Relaxed structures: P21/c Ag2SiS3(001) on Pm-3m BaSnO3(100)

2 cells of Ag2SiS3(001) on 5 of BaSnO3(100), with [1-10] along [012]; the film is strained by −1.0% and −1.4% in the plane and +1.7% along its normal. The learned potential PET-MAD placed the film on the substrate, for up to three pairs of terminations. DFT then relaxed up to 6 Å on each side of the interface, with the rest of the substrate held and the rest of the film rigid, and the same atoms of each slab alone.

The interface (32 Ag, 25 Ba, 75 O, 48 S, 16 Si and 25 Sn atoms), relaxed in r2SCAN+rVV10:
221
Lattice="4.1233 8.2465 0 -8.2465 4.1233 0 0 0 56" pbc="T T F"
O -2.065 2.06 6.879
O -6.188 6.183 6.879
O -2.065 6.183 6.879
O 2.059 6.183 6.879
O -2.065 10.307 6.879
Ba -8.245 4.122 7.003
Ba -4.122 4.122 7.003
Ba 0.001 4.122 7.003
Ba -4.122 8.245 7.003
Ba 0.001 8.245 7.003
Sn -2.063 2.059 8.918
O 0 2.06 8.939
O -6.184 4.122 8.94
O -2.061 4.122 8.94
Sn -6.186 6.183 8.918
O -4.123 6.183 8.939
Sn -2.063 6.183 8.918
O 0 6.183 8.939
Sn 2.061 6.183 8.918
O -6.184 8.245 8.94
O -2.061 8.245 8.94
O 2.062 8.245 8.94
O -4.123 10.307 8.939
Sn -2.063 10.306 8.918
O 0 10.307 8.939
O -2.063 2.062 10.989
Ba -4.126 4.12 11.018
Ba -0.003 4.12 11.018
O -6.186 6.185 10.989
O -2.063 6.185 10.989
O 2.061 6.185 10.989
Ba -4.126 8.244 11.018
Ba -0.002 8.244 11.018
Ba 4.121 8.244 11.018
O -2.063 10.309 10.989
O -4.123 2.062 13.052
Sn -2.062 2.062 13.052
O 0 2.062 13.052
O -6.185 4.123 13.052
O -2.062 4.123 13.052
O 2.062 4.123 13.052
Sn -6.185 6.185 13.052
O -4.123 6.185 13.052
Sn -2.062 6.185 13.052
O 0 6.185 13.052
Sn 2.062 6.185 13.052
O -2.062 8.247 13.052
O 2.062 8.246 13.052
O -4.123 10.308 13.052
Sn -2.062 10.308 13.052
Ba 0 0 15.114
O -2.062 2.062 15.114
Ba -4.123 4.123 15.114
Ba 0 4.123 15.114
O -6.185 6.185 15.114
O -2.062 6.185 15.114
O 2.062 6.185 15.114
Ba -4.123 8.246 15.114
Ba 0 8.246 15.114
O -2.062 10.308 15.114
O -4.123 2.062 17.175
Sn -2.062 2.062 17.175
O 0 2.062 17.175
O -6.185 4.123 17.175
O -2.062 4.123 17.175
O 2.062 4.123 17.175
Sn -6.185 6.185 17.175
O -4.123 6.185 17.175
Sn -2.062 6.185 17.175
O 0 6.185 17.175
Sn 2.062 6.185 17.175
O -2.062 8.247 17.175
O 2.062 8.246 17.175
O -4.123 10.308 17.175
Sn -2.062 10.308 17.175
Ba 0 0 19.237
O -2.062 2.062 19.237
Ba -4.123 4.123 19.237
Ba 0 4.123 19.237
O -6.185 6.185 19.237
O -2.062 6.185 19.237
O 2.062 6.185 19.237
Ba -4.123 8.246 19.237
Ba 0 8.246 19.237
O -2.062 10.308 19.237
Sn -2.06 2.061 21.276
O 0.006 2.068 21.281
O -6.188 4.122 21.283
O -2.07 4.127 21.285
Sn -6.188 6.182 21.303
O -4.126 6.191 21.3
Sn -2.063 6.182 21.295
O 0 6.184 21.292
Sn 2.062 6.19 21.298
O -6.182 8.249 21.322
O -2.06 8.246 21.304
O 2.07 8.243 21.269
O -4.123 10.305 21.299
Sn -2.062 10.31 21.298
O -0.005 10.302 21.293
O -2.045 2.029 23.293
Ba -4.133 4.131 23.368
Ba 0.014 4.13 23.368
O -6.196 6.116 23.377
O -2.043 6.178 23.363
O 2.045 6.243 23.371
Ba -4.13 8.245 23.359
Ba -0.009 8.242 23.355
O -2.074 10.352 23.37
Ba -4.117 12.365 23.369
O -4.087 2.085 25.246
Sn -2.053 2.05 25.308
O -0.034 2.046 25.291
O -2.031 4.085 25.291
O -6.152 8.289 25.281
Sn -6.242 6.193 25.44
Sn -2.109 6.159 25.405
Sn 2.113 6.213 25.422
O -4.165 6.294 25.391
O -2.076 8.22 25.381
O 1.986 8.265 25.366
O -4.07 10.261 25.414
Sn -2.027 10.301 25.421
O -6.045 4.123 25.589
O -0.024 6.144 25.559
Ag -4.078 8.307 26.979
Ag 0.173 7.967 27.187
Ag -0.114 4.39 27.341
Ag -4.503 4.073 27.423
S -2.453 5.271 27.91
S -6.493 6.963 27.936
S -1.058 9.934 27.943
S 2.034 6.3 28.064
S -1.684 1.62 28.701
S -7.323 3.941 29.201
Si 0.435 1.897 29.262
Si 2.929 7.781 29.269
S -3.741 8.315 29.483
Si -2.722 6.403 29.694
Si -1.707 9.048 29.771
S -0.776 7.133 30.105
Ag -3.257 2.89 30.209
Ag 1.574 4.998 30.885
S 0.419 2.901 31.126
S -3.645 5.233 31.147
S 2.463 7.251 31.274
S -1.234 10.208 31.414
Ag -1.419 4.566 32.402
Ag -5.62 6.591 32.435
Ag 0.565 8.653 32.435
Ag -3.481 10.751 32.402
S -2.198 2.378 33.571
S -6.749 4.635 33.619
S -0.564 6.697 33.619
S -4.26 8.563 33.571
Ag -3.015 6.463 34.1
Ag 3.17 8.525 34.1
S 0.869 3.889 35.05
S -1.193 10.074 35.05
Si -3.313 2.604 35.332
Si -5.374 8.789 35.332
Si -5.869 3.909 35.371
Si 0.316 5.97 35.371
S -3.864 4.686 35.648
S 2.321 6.747 35.648
Ag 0.02 2.116 36.6
Ag -2.042 8.301 36.6
S -2.43 1.88 37.082
S -6.98 4.141 37.133
S -0.795 6.202 37.133
S -4.491 8.065 37.082
Ag -1.573 4.008 38.301
Ag -5.618 6.106 38.268
Ag 0.567 8.168 38.268
Ag -3.635 10.193 38.301
S 0.691 3.258 39.435
S -1.37 9.443 39.435
S -3.658 4.907 39.476
S 2.527 6.968 39.476
Ag -5.756 3.632 39.958
Ag 0.429 5.694 39.958
S -2.124 1.845 40.915
S -4.186 8.03 40.915
Si -0.037 2.394 41.201
Si -3.413 6.026 41.225
Si 2.772 8.088 41.225
Si -2.099 8.579 41.201
S -7.512 4.513 41.512
S -1.327 6.575 41.512
Ag -3.878 2.72 42.47
Ag 2.307 4.781 42.47
S 0.205 3.509 42.952
S -4.146 5.159 42.987
S 2.039 7.22 42.987
S -1.857 9.694 42.952
Ag -1.877 4.413 44.128
Ag -3.939 10.598 44.128
Ag -6.078 6.438 44.161
Ag 0.107 8.5 44.161
S -2.661 2.235 45.298
S -4.723 8.42 45.298
S -7.211 4.488 45.389
S -1.026 6.549 45.389
Ag -3.493 6.293 45.691
Ag 2.692 8.354 45.691
S 0.432 3.751 46.795
S -1.629 9.936 46.795
Si -3.757 2.474 47.073
Si -6.321 3.759 47.148
Si -0.136 5.821 47.148
Si -5.819 8.658 47.073
S -4.316 4.569 47.303
S 1.869 6.631 47.303
Ag -0.504 1.732 48.084
Ag -2.566 7.917 48.084
S -2.902 1.766 48.851
S -4.963 7.951 48.851
S -7.225 4.102 49.004
S -1.04 6.164 49.004
Ag -2.06 4.017 49.107
Ag -4.122 10.202 49.107

The strained slab of P21/c Ag2SiS3(001) alone (32 Ag, 48 S and 16 Si atoms), relaxed in r2SCAN+rVV10:
96
Lattice="4.1233 8.2465 0 -8.2465 4.1233 0 0 0 35.84" pbc="T T F"
Ag -5.254 6.279 7.068
Ag 0.929 8.338 7.068
S 0.902 3.298 7.21
S -1.161 9.482 7.212
S -3.215 4.987 7.355
S 2.967 7.046 7.353
Ag -5.155 3.56 8.106
Ag 1.026 5.621 8.109
S -1.723 1.903 8.889
S -3.786 8.089 8.893
Si 0.368 2.477 9.061
Si -2.982 6.073 9.133
Si 3.203 8.133 9.131
Si -1.695 8.662 9.063
S -7.097 4.594 9.417
S -0.912 6.656 9.421
Ag -3.412 2.774 10.491
Ag -5.478 8.961 10.494
S 0.634 3.581 10.828
S -1.426 9.769 10.829
S -3.717 5.22 10.911
S 2.469 7.284 10.91
Ag -1.444 4.47 12.037
Ag -3.506 10.655 12.037
Ag -5.645 6.495 12.07
Ag 0.54 8.557 12.07
S -2.224 2.282 13.205
S -4.285 8.467 13.205
S -6.774 4.539 13.253
S -0.589 6.601 13.253
Ag -3.04 6.367 13.734
Ag 3.145 8.429 13.734
S 0.844 3.793 14.685
S -1.218 9.978 14.685
Si -3.338 2.508 14.967
Si -5.894 3.813 15.005
Si 0.29 5.874 15.005
Si -5.4 8.693 14.967
S -3.889 4.59 15.283
S 2.296 6.651 15.283
Ag -0.005 2.021 16.234
Ag -2.067 8.205 16.234
S -2.455 1.784 16.717
S -4.517 7.969 16.717
S -7.005 4.045 16.767
S -0.821 6.106 16.767
Ag -1.598 3.912 17.935
Ag -5.643 6.01 17.902
Ag 0.542 8.072 17.902
Ag -3.66 10.097 17.935
S 0.666 3.162 19.07
S -3.683 4.811 19.111
S 2.502 6.872 19.111
S -1.396 9.347 19.07
Ag -5.782 3.536 19.593
Ag 0.403 5.598 19.593
S -2.149 1.749 20.55
S -4.211 7.934 20.55
Si -0.063 2.298 20.835
Si -2.124 8.483 20.835
Si -3.438 5.93 20.859
Si 2.747 7.992 20.859
S -7.537 4.417 21.147
S -1.352 6.479 21.147
Ag -3.903 2.623 22.105
Ag 2.282 4.685 22.105
S 0.18 3.413 22.587
S -4.171 5.063 22.622
S 2.014 7.124 22.622
S -1.882 9.598 22.587
Ag -1.902 4.317 23.762
Ag -6.103 6.342 23.795
Ag 0.082 8.404 23.795
Ag -3.964 10.502 23.762
S -2.687 2.139 24.933
S -4.748 8.324 24.933
S -7.236 4.392 25.023
S -1.051 6.453 25.023
Ag -3.519 6.197 25.326
Ag 2.666 8.258 25.326
S 0.407 3.655 26.43
S -1.655 9.84 26.43
Si -3.783 2.377 26.708
Si -5.844 8.562 26.708
Si -6.346 3.663 26.783
Si -0.161 5.725 26.783
S -4.341 4.473 26.937
S 1.843 6.535 26.937
Ag -0.529 1.637 27.718
Ag -2.591 7.821 27.718
S -2.927 1.67 28.486
S -4.988 7.855 28.486
S -7.25 4.006 28.639
S -1.065 6.068 28.639
Ag -2.086 3.921 28.742
Ag -4.147 10.106 28.742

The interface (32 Ag, 25 Ba, 75 O, 48 S, 16 Si and 25 Sn atoms), relaxed in r2SCAN+rVV10:
221
Lattice="4.1233 8.2465 0 -8.2465 4.1233 0 0 0 56" pbc="T T F"
O -2.065 2.06 6.696
O -6.188 6.183 6.696
O -2.065 6.183 6.696
O 2.059 6.183 6.696
O -2.065 10.307 6.696
Ba -8.245 4.122 6.82
Ba -4.122 4.122 6.82
Ba 0.001 4.122 6.82
Ba -4.122 8.245 6.82
Ba 0.001 8.245 6.82
Sn -2.063 2.059 8.735
Sn -6.186 6.183 8.735
Sn -2.063 6.183 8.735
Sn 2.061 6.183 8.735
Sn -2.063 10.306 8.735
O 0 2.06 8.756
O -6.184 4.122 8.756
O -2.061 4.122 8.756
O -4.123 6.183 8.756
O 0 6.183 8.756
O -6.184 8.245 8.756
O -2.061 8.245 8.756
O 2.062 8.245 8.756
O -4.123 10.307 8.756
O 0 10.307 8.756
O -2.063 2.062 10.805
Ba -4.126 4.12 10.834
Ba -0.003 4.12 10.834
O -6.186 6.185 10.805
O -2.063 6.185 10.805
O 2.061 6.185 10.805
Ba -4.126 8.244 10.834
Ba -0.002 8.244 10.834
Ba 4.121 8.244 10.834
O -2.063 10.309 10.805
O -4.123 2.062 12.869
Sn -2.062 2.062 12.869
O 0 2.062 12.869
O -6.185 4.123 12.869
O -2.062 4.123 12.869
O 2.062 4.123 12.869
Sn -6.185 6.185 12.869
O -4.123 6.185 12.869
Sn -2.062 6.185 12.869
O 0 6.185 12.869
Sn 2.062 6.185 12.869
O -2.062 8.247 12.869
O 2.062 8.246 12.869
O -4.123 10.308 12.869
Sn -2.062 10.308 12.869
Ba 0 0 14.93
O -2.062 2.062 14.93
Ba -4.123 4.123 14.93
Ba 0 4.123 14.93
O -6.185 6.185 14.93
O -2.062 6.185 14.93
O 2.062 6.185 14.93
Ba -4.123 8.246 14.93
Ba 0 8.246 14.93
O -2.062 10.308 14.93
O -4.123 2.062 16.992
Sn -2.062 2.062 16.992
O 0 2.062 16.992
O -6.185 4.123 16.992
O -2.062 4.123 16.992
O 2.062 4.123 16.992
Sn -6.185 6.185 16.992
O -4.123 6.185 16.992
Sn -2.062 6.185 16.992
O 0 6.185 16.992
Sn 2.062 6.185 16.992
O -2.062 8.247 16.992
O 2.062 8.246 16.992
O -4.123 10.308 16.992
Sn -2.062 10.308 16.992
Ba 0 0 19.053
O -2.062 2.062 19.053
Ba -4.123 4.123 19.053
Ba 0 4.123 19.053
O -6.185 6.185 19.053
O -2.062 6.185 19.053
O 2.062 6.185 19.053
Ba -4.123 8.246 19.053
Ba 0 8.246 19.053
O -2.062 10.308 19.053
O -0.002 2.046 21.137
O -4.125 2.074 21.108
Sn -2.065 2.06 21.121
O -6.19 4.123 21.133
O -2.049 4.121 21.118
O 2.052 4.12 21.104
Sn -6.183 6.184 21.113
O -4.127 6.185 21.085
Sn -2.065 6.186 21.113
Sn 2.066 6.181 21.101
O -2.059 8.242 21.093
O 2.052 8.247 21.116
O -4.122 10.299 21.078
Sn -2.067 10.304 21.094
O 0.001 6.192 21.157
O -2.087 10.241 23.138
Ba -0.003 0.016 23.189
O -2.101 2.053 23.211
Ba -4.105 4.122 23.183
Ba -0.017 4.098 23.202
O -6.12 6.23 23.188
O -2.179 6.2 23.174
O 2.181 6.172 23.151
Ba -4.135 8.225 23.188
Ba 0.001 8.265 23.176
O 0.011 6.192 24.921
O -6.177 4.074 25.026
O 0.009 2.042 25.142
Sn -2.076 10.269 25.144
O -2.051 4.152 25.196
Sn -6.205 6.146 25.231
Sn -2.038 6.205 25.214
Sn 2.048 6.227 25.151
O -2.098 8.243 25.166
O 2.032 8.248 25.236
Sn -2.044 2.05 25.282
O -4.155 2.144 25.284
O 1.998 4.109 25.262
O -4.129 10.375 25.305
O -4.137 6.043 25.407
Ag -4.215 4.009 26.881
Ag 1.223 4.79 27.404
S -6.513 4.758 27.84
Ag -3.963 11.135 27.774
S -2.054 2.713 27.893
S -0.817 6.118 27.86
S -4.486 8.735 27.985
Ag -2.71 4.951 29.003
S -0.98 9.437 28.966
Si -3.012 1.629 29.407
Si -0.294 7.416 29.423
S 1.822 7.848 29.472
S 1.007 3.441 29.749
Si -6.44 5.545 29.787
Si -5.116 8.136 29.871
S -4.419 6.105 30.31
Ag -2.636 10.36 30.537
S -2.907 2.658 31.265
Ag -0.976 4.261 31.253
S -0.921 6.764 31.346
S -7.25 4.438 31.358
S -4.749 9.325 31.527
Ag -0.865 1.692 32.585
Ag -4.91 3.791 32.552
Ag 1.274 5.853 32.552
Ag -2.926 7.877 32.585
S 0.495 3.664 33.721
S -1.566 9.849 33.721
S -4.055 5.921 33.768
S 2.13 7.983 33.768
Ag -6.506 5.688 34.249
Ag -0.321 7.75 34.249
S -2.623 3.114 35.2
S -4.684 9.299 35.2
Si -0.619 3.891 35.482
Si -3.176 5.195 35.521
Si 3.009 7.257 35.521
Si -2.681 10.076 35.482
S -7.355 3.91 35.798
S -1.171 5.972 35.798
Ag -5.533 7.526 36.75
Ag 0.652 9.588 36.75
S 0.264 3.166 37.232
S -1.798 9.351 37.232
S -4.287 5.427 37.283
S 1.898 7.489 37.283
Ag -0.862 1.208 38.417
Ag -2.924 7.392 38.417
Ag -5.064 3.232 38.451
Ag 1.121 5.294 38.451
S -2.8 2.482 39.585
S -7.149 4.131 39.626
S -0.964 6.193 39.626
S -4.862 8.667 39.585
Ag -3.063 4.919 40.108
Ag 3.122 6.98 40.108
S 0.57 3.131 41.065
S -1.492 9.316 41.065
Si -6.904 5.251 41.374
Si -0.719 7.313 41.374
Si -5.59 7.804 41.351
Si 0.595 9.866 41.351
S -4.818 5.799 41.662
S 1.367 7.861 41.662
Ag -1.184 4.006 42.62
Ag -3.246 10.191 42.62
S -3.287 2.734 43.102
S -7.637 4.383 43.137
S -1.452 6.445 43.137
S -5.348 8.919 43.102
Ag -1.323 1.54 44.31
Ag -5.368 3.638 44.277
Ag 0.816 5.7 44.277
Ag -3.384 7.725 44.31
S 0.023 3.529 45.517
S -4.523 5.773 45.474
S 1.662 7.835 45.474
S -2.039 9.714 45.517
Ag -6.98 5.525 45.841
Ag -0.795 7.586 45.841
S -3.088 2.995 46.956
S -5.149 9.18 46.956
Si -1.098 3.798 47.278
Si -3.671 5.06 47.252
Si 2.514 7.121 47.252
Si -3.16 9.983 47.278
S -1.655 5.88 47.452
S -3.716 12.065 47.452
Ag -6.177 7.202 48.244
Ag 0.008 9.264 48.244
S -0.252 3.271 49.118
S -4.711 5.315 49.053
S 1.474 7.377 49.053
S -2.314 9.456 49.118
Ag -1.366 1.171 49.262
Ag -3.427 7.356 49.262

The strained slab of P21/c Ag2SiS3(001) alone (32 Ag, 48 S and 16 Si atoms), relaxed in r2SCAN+rVV10:
96
Lattice="4.1233 8.2465 0 -8.2465 4.1233 0 0 0 35.84" pbc="T T F"
Ag -4.614 3.477 7.062
Ag 1.571 5.538 7.062
S -0.598 6.517 7.25
S -2.356 2.61 7.314
S -6.783 4.456 7.25
S -4.417 8.793 7.314
Ag -2.378 5.007 8.107
Ag -4.438 11.191 8.107
S 1.02 3.286 8.898
S -1.041 9.47 8.897
Si -3.065 1.793 9.11
Si -6.429 5.397 9.088
Si -0.244 7.458 9.087
Si -5.126 7.978 9.111
S -4.355 5.968 9.418
S 1.83 8.03 9.416
Ag -0.685 4.134 10.496
Ag -2.744 10.318 10.497
S -2.814 2.877 10.888
S -7.165 4.52 10.858
S -0.979 6.582 10.857
S -4.875 9.063 10.888
Ag -4.899 3.754 12.042
Ag 1.285 5.816 12.042
Ag -0.854 1.656 12.075
Ag -2.916 7.841 12.075
S 0.506 3.628 13.21
S -1.555 9.812 13.21
S -4.044 5.885 13.258
S 2.141 7.946 13.258
Ag -6.495 5.652 13.739
Ag -0.31 7.713 13.739
S -2.612 3.077 14.69
S -4.673 9.262 14.69
Si -0.608 3.854 14.971
Si -3.165 5.158 15.01
Si 3.02 7.22 15.01
Si -2.67 10.039 14.971
S -7.344 3.874 15.288
S -1.159 5.935 15.288
Ag -5.522 7.489 16.239
Ag 0.663 9.551 16.239
S 0.275 3.129 16.722
S -1.787 9.314 16.722
S -4.276 5.39 16.772
S 1.909 7.452 16.772
Ag -0.851 1.171 17.907
Ag -5.053 3.196 17.94
Ag 1.132 5.257 17.94
Ag -2.913 7.356 17.907
S -2.789 2.446 19.074
S -7.138 4.095 19.115
S -0.953 6.156 19.115
S -4.851 8.631 19.074
Ag -3.052 4.882 19.597
Ag 3.133 6.944 19.597
S 0.581 3.094 20.555
S -1.481 9.279 20.555
Si -5.579 7.767 20.84
Si 0.606 9.829 20.84
Si -6.893 5.214 20.864
Si -0.708 7.276 20.864
S -4.807 5.763 21.151
S 1.378 7.824 21.151
Ag -1.173 3.969 22.11
Ag -3.235 10.154 22.11
S -3.276 2.697 22.592
S -7.626 4.347 22.627
S -1.441 6.408 22.627
S -5.337 8.882 22.592
Ag -1.312 1.503 23.8
Ag -5.357 3.602 23.767
Ag 0.828 5.663 23.767
Ag -3.373 7.688 23.8
S 0.034 3.493 25.006
S -4.512 5.736 24.963
S 1.673 7.798 24.963
S -2.028 9.678 25.006
Ag -6.969 5.488 25.331
Ag -0.784 7.55 25.331
S -3.077 2.959 26.446
S -5.138 9.143 26.446
Si -3.66 5.023 26.742
Si 2.525 7.085 26.742
Si -1.087 3.761 26.767
Si -3.149 9.946 26.767
S -1.644 5.843 26.941
S -3.705 12.028 26.941
Ag -6.166 7.165 27.734
Ag 0.019 9.227 27.734
S -4.7 5.279 28.543
S 1.485 7.34 28.543
S -0.241 3.234 28.607
S -2.303 9.419 28.607
Ag -1.355 1.134 28.752
Ag -3.416 7.319 28.752

The interface (32 Ag, 25 Ba, 75 O, 48 S, 16 Si and 25 Sn atoms), relaxed in r2SCAN+rVV10:
221
Lattice="4.1233 8.2465 0 -8.2465 4.1233 0 0 0 56" pbc="T T F"
Sn -2.063 2.06 6.632
O -0.001 2.059 6.614
O -6.182 4.122 6.614
O -2.059 4.122 6.614
Sn -6.187 6.184 6.632
O -4.124 6.182 6.614
Sn -2.063 6.184 6.632
O -0.001 6.182 6.614
Sn 2.06 6.184 6.632
O -6.182 8.245 6.614
O -2.059 8.245 6.614
O 2.064 8.245 6.614
O -4.124 10.306 6.614
Sn -2.063 10.307 6.632
O -0.001 10.306 6.614
Ba -4.125 4.12 8.605
Ba -0.002 4.12 8.605
Ba -4.125 8.243 8.605
Ba -0.002 8.243 8.605
Ba 4.122 8.243 8.605
O -2.062 2.061 8.659
O -6.185 6.184 8.659
O -2.062 6.184 8.659
O 2.062 6.184 8.659
O -2.062 10.307 8.659
O -4.123 2.061 10.715
Sn -2.061 2.06 10.72
O 0.001 2.061 10.715
O -6.183 4.122 10.715
O -2.059 4.122 10.715
Sn -6.184 6.183 10.72
O -4.123 6.184 10.715
Sn -2.061 6.183 10.72
O 0.001 6.184 10.715
Sn 2.062 6.183 10.72
O -6.183 8.245 10.715
O -2.059 8.245 10.715
O 2.064 8.245 10.715
O -4.122 10.308 10.715
Sn -2.061 10.306 10.72
Ba 0 0 12.775
O -2.062 2.062 12.775
Ba -4.123 4.123 12.775
Ba 0 4.123 12.775
O -6.185 6.185 12.775
O -2.062 6.185 12.775
O 2.062 6.185 12.775
Ba -4.123 8.246 12.775
Ba 0 8.246 12.775
O -2.062 10.308 12.775
O -4.123 2.062 14.837
Sn -2.062 2.062 14.837
O 0 2.062 14.837
O -6.185 4.123 14.837
O -2.062 4.123 14.837
O 2.062 4.123 14.837
Sn -6.185 6.185 14.837
O -4.123 6.185 14.837
Sn -2.062 6.185 14.837
O 0 6.185 14.837
Sn 2.062 6.185 14.837
O -2.062 8.247 14.837
O 2.062 8.246 14.837
O -4.123 10.308 14.837
Sn -2.062 10.308 14.837
Ba 0 0 16.898
O -2.062 2.062 16.898
Ba -4.123 4.123 16.898
Ba 0 4.123 16.898
O -6.185 6.185 16.898
O -2.062 6.185 16.898
O 2.062 6.185 16.898
Ba -4.123 8.246 16.898
Ba 0 8.246 16.898
O -2.062 10.308 16.898
O -4.123 2.062 18.96
Sn -2.062 2.062 18.96
O 0 2.062 18.96
O -6.185 4.123 18.96
O -2.062 4.123 18.96
O 2.062 4.123 18.96
Sn -6.185 6.185 18.96
O -4.123 6.185 18.96
Sn -2.062 6.185 18.96
O 0 6.185 18.96
Sn 2.062 6.185 18.96
O -2.062 8.247 18.96
O 2.062 8.246 18.96
O -4.123 10.308 18.96
Sn -2.062 10.308 18.96
Ba -0.008 0.005 21.003
O -2.059 2.062 21.027
Ba -4.113 4.117 21.004
Ba -0.003 4.125 21.001
O -6.18 6.197 21.009
O -2.052 6.163 21.023
O 2.058 6.213 21.022
Ba -4.12 8.249 20.999
Ba 0.007 8.246 21.005
O -2.066 10.293 21.012
O -4.104 2.058 23.047
O -6.183 4.128 23.011
O -6.17 8.258 23.03
Sn -2.062 2.061 23.117
O -0.018 2.061 23.056
O -2.06 4.127 23.138
Sn -6.18 6.191 23.055
O -4.106 6.173 23.083
Sn -2.057 6.178 23.096
O 0.004 6.187 23.095
Sn 2.07 6.192 23.097
O -2.072 8.236 23.055
O 2.069 8.243 23.143
O -4.128 10.318 23.086
Sn -2.059 10.307 23.065
Ba 0.067 4.098 25.024
Ba -4.116 8.222 25.035
Ba -0.061 8.276 25.045
Ba -4.224 4.098 25.063
Ba -8.118 4.165 25.052
O -6.226 6.169 25.057
O -2.009 10.361 25.068
O -2.073 2.063 25.193
O 2.041 6.081 25.155
O -2.039 6.285 25.164
Ag -2.315 5.866 27.324
Ag 2.655 6.37 27.273
Ag -2.085 2.039 27.506
S -4.772 6.152 27.894
S 1.069 8.126 28.042
S -3.335 9.677 27.973
S -0.739 3.955 28.099
Ag -5.256 8.319 29.045
S -7.633 4.69 29.17
S -4.82 3.108 29.571
Si -5.515 5.145 29.551
Si -2.812 10.906 29.575
S -1.549 6.852 29.823
Si 0.546 7.452 29.95
Si -0.719 4.84 29.993
S 1.323 5.454 30.391
Ag -1.042 1.44 30.749
Ag -3.489 7.754 31.343
S -5.405 6.146 31.426
S -3.431 10.24 31.496
S -1.507 3.778 31.594
S 0.94 8.648 31.592
Ag 0.825 3.159 32.693
Ag -3.376 5.183 32.726
Ag 2.809 7.245 32.726
Ag -1.237 9.343 32.693
S 0.045 0.97 33.861
S -4.505 3.228 33.909
S 1.68 5.289 33.909
S -2.016 7.155 33.861
Ag -0.771 5.056 34.39
Ag -2.832 11.241 34.39
S -5.134 6.605 35.341
S 1.051 8.666 35.341
Si -1.069 1.197 35.622
Si -3.131 7.381 35.622
Si -3.625 2.501 35.661
Si -5.687 8.686 35.661
S -1.62 3.278 35.939
S -3.682 9.463 35.939
Ag -5.983 4.832 36.89
Ag 0.202 6.894 36.89
S -0.186 0.472 37.373
S -4.736 2.733 37.423
S 1.449 4.795 37.423
S -2.248 6.657 37.373
Ag 0.671 2.6 38.591
Ag -3.374 4.698 38.558
Ag 2.811 6.76 38.558
Ag -1.391 8.785 38.591
S -5.311 5.973 39.725
S 0.874 8.035 39.725
S -1.414 3.499 39.766
S -3.475 9.684 39.766
Ag -3.513 2.225 40.248
Ag -5.574 8.41 40.248
S 0.12 0.437 41.206
S -1.942 6.622 41.206
Si -1.169 4.619 41.515
Si -6.04 5.11 41.491
Si 0.145 7.171 41.491
Si -3.231 10.803 41.515
S -5.268 3.105 41.802
S 0.917 5.167 41.802
Ag -1.634 1.312 42.761
Ag -3.696 7.497 42.761
S -5.798 6.225 43.243
S 0.387 8.286 43.243
S -1.902 3.751 43.278
S -3.963 9.936 43.278
Ag 0.367 3.006 44.418
Ag -1.695 9.191 44.418
Ag -3.834 5.031 44.451
Ag 2.351 7.092 44.451
S -0.418 0.827 45.588
S -2.479 7.012 45.588
S -4.967 3.08 45.679
S 1.218 5.142 45.679
Ag -1.25 4.885 45.981
Ag -3.311 11.07 45.981
S -5.57 6.467 47.085
S 0.614 8.528 47.085
Si -1.513 1.066 47.364
Si -4.077 2.352 47.439
Si 2.108 4.413 47.439
Si -3.575 7.251 47.364
S -2.072 3.162 47.593
S -4.134 9.347 47.593
Ag -6.507 4.448 48.374
Ag -0.322 6.51 48.374
S -0.658 0.358 49.141
S -2.719 6.543 49.141
S -4.981 2.695 49.295
S 1.204 4.756 49.295
Ag 0.183 2.609 49.397
Ag -1.878 8.794 49.397
